Relaxed structures: I4/mcm Zr2Si(101) on Fm-3m La(111)

3 cells of Zr2Si(101) on 7 of La(111), with [010] along [1-21]; the film is strained by +2.4% and −2.8% in the plane and +0.6% along its normal. The learned potential PET-MAD placed the film on the substrate, for up to three pairs of terminations. DFT then relaxed up to 6 Å on each side of the interface, with the rest of the substrate held and the rest of the film rigid, and the same atoms of each slab alone.

The interface (28 La, 18 Si and 36 Zr atoms), relaxed in r2SCAN+rVV10:
82
Lattice="0 6.4357 0 -13.0047 -3.2178 0 0 0 35.84" pbc="T T F"
La -11.143 -0.01 7.011
La -7.428 -0.01 7.011
La -3.712 -0.01 7.011
La -13.001 3.208 7.011
La -9.286 3.208 7.011
La -5.57 3.208 7.011
La -1.854 3.208 7.011
La -11.14 -2.156 9.806
La -12.998 1.062 9.806
La -9.283 1.062 9.806
La -5.567 1.062 9.806
La -1.851 1.062 9.806
La -7.425 4.279 9.806
La -3.709 4.279 9.806
La -7.871 -0.199 12.675
La -3.828 0.005 12.736
La -5.84 3.303 12.693
La -11.4 0.169 12.844
La -0.515 6.236 12.768
La -1.775 3.034 13.123
La -9.421 3.019 13.312
La -5.943 0.9 15.155
La -12.016 -2.203 15.51
La -3.812 4.191 15.633
La -9.233 0.389 15.893
La -2.752 0.833 16.262
La -12.457 1.049 16.349
La -7.327 4.025 16.252
Zr -10.129 2.953 18.037
Zr -5.766 -0.297 18.071
Zr -1.477 2.912 18.114
Si -7.511 1.839 18.307
Si -11.801 -1.281 18.379
Si -3.141 5.103 18.437
Zr -4.835 2.88 18.662
Zr -0.498 6.153 18.732
Zr -9.187 -0.353 18.839
Zr -11.807 0.925 20.049
Zr -7.453 4.093 20.028
Zr -3.126 0.899 20.06
Si -9.151 1.896 20.428
Si -4.8 5.082 20.417
Si -0.467 1.883 20.455
Zr -10.84 -2.333 20.809
Zr -6.514 0.874 20.78
Zr -2.167 4.095 20.839
Zr -9.149 -0.326 22.121
Zr -4.818 2.885 22.111
Zr -0.482 6.109 22.128
Si -6.514 -1.341 22.493
Si -10.845 1.885 22.505
Si -2.181 1.876 22.509
Zr -12.547 -0.328 22.885
Zr -3.876 -0.338 22.878
Zr -8.207 2.885 22.883
Zr -10.854 -2.325 24.195
Zr -6.519 0.893 24.195
Zr -2.184 4.111 24.195
Si -8.216 -1.324 24.576
Si -12.55 1.894 24.576
Si -3.881 1.894 24.576
Zr -9.918 0.88 24.956
Zr -1.249 0.88 24.956
Zr -5.583 4.097 24.956
Zr -12.551 -0.326 26.285
Zr -3.881 -0.326 26.285
Zr -8.216 2.892 26.285
Si -9.899 -1.329 26.631
Si -5.564 1.889 26.631
Si -1.229 5.107 26.631
Zr -7.255 -0.336 27.054
Zr -11.59 2.882 27.054
Zr -2.92 2.882 27.054
Zr -9.816 0.856 28.283
Zr -1.146 0.856 28.283
Zr -5.481 4.073 28.283
Si -11.556 -1.288 28.764
Si -7.221 1.929 28.764
Si -2.886 5.147 28.764
Zr -4.633 0.863 28.964
Zr -8.967 4.081 28.964
Zr -0.298 4.08 28.964

The strained slab of I4/mcm Zr2Si(101) alone (18 Si and 36 Zr atoms), relaxed in r2SCAN+rVV10:
54
Lattice="0 6.4357 0 -13.0047 -3.2178 0 0 0 24" pbc="T T F"
Zr -5.742 -0.325 6.576
Zr -10.077 2.893 6.576
Zr -1.408 2.892 6.576
Si -11.8 -1.352 6.796
Si -7.465 1.866 6.796
Si -3.13 5.083 6.796
Zr -9.206 -0.304 7.264
Zr -4.871 2.913 7.264
Zr -0.536 6.131 7.265
Zr -11.775 0.915 8.476
Zr -3.106 0.915 8.476
Zr -7.441 4.133 8.476
Si -9.112 1.884 8.906
Si -0.443 1.884 8.906
Si -4.777 5.102 8.906
Zr -10.795 -2.342 9.262
Zr -6.46 0.876 9.262
Zr -2.125 4.093 9.262
Zr -9.122 -0.321 10.582
Zr -4.787 2.897 10.582
Zr -0.452 6.115 10.582
Si -6.481 -1.338 10.96
Si -10.816 1.88 10.96
Si -2.146 1.88 10.96
Zr -12.521 -0.328 11.351
Zr -3.851 -0.328 11.351
Zr -8.186 2.89 11.351
Zr -10.823 -2.315 12.658
Zr -6.489 0.903 12.658
Zr -2.154 4.121 12.658
Si -8.185 -1.314 13.038
Si -12.52 1.904 13.038
Si -3.85 1.904 13.038
Zr -9.888 0.89 13.418
Zr -1.218 0.89 13.418
Zr -5.553 4.108 13.418
Zr -12.52 -0.315 14.747
Zr -3.85 -0.316 14.747
Zr -8.185 2.902 14.747
Si -9.868 -1.318 15.093
Si -5.533 1.9 15.093
Si -1.198 5.117 15.093
Zr -7.224 -0.326 15.517
Zr -11.559 2.892 15.517
Zr -2.889 2.892 15.517
Zr -9.785 0.866 16.746
Zr -1.115 0.866 16.746
Zr -5.45 4.084 16.746
Si -11.525 -1.278 17.226
Si -7.19 1.94 17.226
Si -2.855 5.158 17.226
Zr -4.602 0.873 17.427
Zr -8.937 4.091 17.427
Zr -0.267 4.091 17.427
